Relaxed structures: Fm-3m Co2FeAl(100) on I4/mmm SnF4(001)

1 cell of Co2FeAl(100) on 1 of SnF4(001), with [01-1] along [100]; the film is strained by +1.8% and +1.8% in the plane and −2.0% along its normal. The learned potential PET-MAD placed the film on the substrate, for up to three pairs of terminations. DFT then relaxed up to 6 Å on each side of the interface, with the rest of the substrate held and the rest of the film rigid, and the same atoms of each slab alone.

The interface (5 Al, 10 Co, 20 F, 5 Fe and 5 Sn atoms), relaxed in r2SCAN+rVV10:
45
Lattice="4.0647 0 0 0 4.0647 0 0 0 48" pbc="T T F"
F 4.053 0 7.273
F 4.063 2.03 9.136
F 2.028 4.061 9.136
Sn 4.061 4.061 9.15
F 4.061 0.003 11.041
F 2.03 2.034 11.174
F 2.032 0 13.065
F 0 2.032 13.065
Sn 2.032 2.032 13.065
F 0 0 14.968
F 2.032 2.032 14.965
Sn 0 0 16.868
F 2.032 0 16.868
F 0 2.032 16.868
F 0 0 18.768
F 2.032 2.032 18.771
F 2.032 0 20.671
F 0 2.032 20.671
Sn 2.032 2.032 20.671
F 4.061 4.038 22.455
F 2.035 2.045 22.59
Sn 3.851 3.84 24.358
F 3.904 1.814 24.701
F 1.826 3.892 24.702
F 3.839 3.839 26.527
Al 3.824 3.826 28.314
Fe 1.791 1.793 28.52
Co 3.824 1.792 29.713
Co 1.79 3.826 29.713
Al 1.792 1.794 31.196
Fe 3.823 3.825 31.185
Co 3.824 1.793 32.541
Co 1.791 3.826 32.541
Fe 1.79 1.793 33.955
Al 3.823 3.825 33.955
Co 3.823 1.793 35.337
Co 1.79 3.825 35.337
Al 1.79 1.793 36.719
Fe 3.823 3.825 36.719
Co 3.823 1.793 38.101
Co 1.79 3.825 38.101
Fe 1.79 1.793 39.483
Al 3.823 3.825 39.483
Co 3.823 1.793 40.866
Co 1.79 3.825 40.866

The slab of I4/mmm SnF4(001) alone (20 F and 5 Sn atoms), relaxed in r2SCAN+rVV10:
25
Lattice="4.0647 0 0 0 4.0647 0 0 0 33.6" pbc="T T F"
F 4.053 0 7.206
F 4.063 2.03 9.068
F 2.028 4.061 9.069
Sn 4.061 4.061 9.083
F 4.061 0.003 10.973
F 2.03 2.034 11.106
F 2.032 0 12.998
F 0 2.032 12.998
Sn 2.032 2.032 12.998
F 0 0 14.901
F 2.032 2.032 14.898
Sn 0 0 16.801
F 2.032 0 16.801
F 0 2.032 16.801
F 0 0 18.701
F 2.032 2.032 18.704
F 2.032 0 20.604
F 0 2.032 20.604
Sn 2.032 2.032 20.604
F 2.033 2.034 22.493
F 0 0.003 22.589
Sn 0.001 0.004 24.478
F 2.033 0.003 24.497
F 0.001 2.036 24.497
F 0 0.004 26.349

The strained slab of Fm-3m Co2FeAl(100) alone (5 Al, 10 Co and 5 Fe atoms), relaxed in r2SCAN+rVV10:
20
Lattice="4.0647 0 0 0 4.0647 0 0 0 25.6" pbc="T T F"
Al 0.19 0.194 6.537
Fe 2.223 2.227 6.626
Co 2.222 0.195 7.855
Co 0.191 2.227 7.855
Fe 0.191 0.195 9.345
Al 2.223 2.227 9.33
Co 2.223 0.195 10.695
Co 0.191 2.227 10.695
Al 0.191 0.195 12.109
Fe 2.223 2.227 12.109
Co 2.223 0.195 13.491
Co 0.191 2.227 13.491
Fe 0.191 0.195 14.873
Al 2.223 2.227 14.873
Co 2.223 0.195 16.255
Co 0.191 2.227 16.255
Al 0.191 0.195 17.637
Fe 2.223 2.227 17.637
Co 2.223 0.195 19.02
Co 0.191 2.227 19.02

The interface (5 Al, 10 Co, 20 F, 5 Fe and 5 Sn atoms), relaxed in r2SCAN+rVV10:
45
Lattice="4.0647 0 0 0 4.0647 0 0 0 48" pbc="T T F"
F 4.053 0 7.224
F 4.063 2.03 9.086
F 2.028 4.061 9.087
Sn 4.061 4.061 9.101
F 4.061 0.003 10.992
F 2.03 2.034 11.124
F 2.032 0 13.016
F 0 2.032 13.016
Sn 2.032 2.032 13.016
F 0 0 14.919
F 2.032 2.032 14.916
Sn 0 0 16.819
F 2.032 0 16.819
F 0 2.032 16.819
F 0 0 18.719
F 2.032 2.032 18.722
F 2.032 0 20.622
F 0 2.032 20.622
Sn 2.032 2.032 20.622
F 0.003 0.012 22.424
F 2.032 2.032 22.531
Sn 0.006 0.02 24.34
F 2.039 0.015 24.56
F 0.005 2.054 24.559
F 0.006 0.008 26.378
Co 0.007 0.224 28.32
Co 2.044 1.872 28.47
Al 0.01 2.111 29.828
Fe 2.042 4.048 29.795
Co 0.01 0.04 31.185
Co 2.042 2.048 31.205
Al 2.042 0.021 32.593
Fe 0.01 2.061 32.593
Co 0.01 0.027 33.981
Co 2.042 2.059 33.981
Fe 2.042 0.027 35.363
Al 0.01 2.059 35.363
Co 0.01 0.027 36.745
Co 2.042 2.059 36.745
Al 2.042 0.027 38.127
Fe 0.01 2.059 38.127
Co 0.01 0.027 39.509
Co 2.042 2.059 39.509
Fe 2.042 0.027 40.892
Al 0.01 2.059 40.892

The strained slab of Fm-3m Co2FeAl(100) alone (5 Al, 10 Co and 5 Fe atoms), relaxed in r2SCAN+rVV10:
20
Lattice="4.0647 0 0 0 4.0647 0 0 0 25.6" pbc="T T F"
Co 0.013 0.038 6.441
Co 2.045 2.07 6.441
Al 0.013 2.07 7.915
Fe 2.045 0.038 7.962
Co 0.013 0.038 9.318
Co 2.045 2.07 9.318
Al 2.045 0.038 10.728
Fe 0.013 2.07 10.721
Co 0.013 0.038 12.109
Co 2.045 2.07 12.109
Fe 2.045 0.038 13.491
Al 0.013 2.07 13.491
Co 0.013 0.038 14.873
Co 2.045 2.07 14.873
Al 2.045 0.038 16.255
Fe 0.013 2.07 16.255
Co 0.013 0.038 17.637
Co 2.045 2.07 17.637
Fe 2.045 0.038 19.02
Al 0.013 2.07 19.02
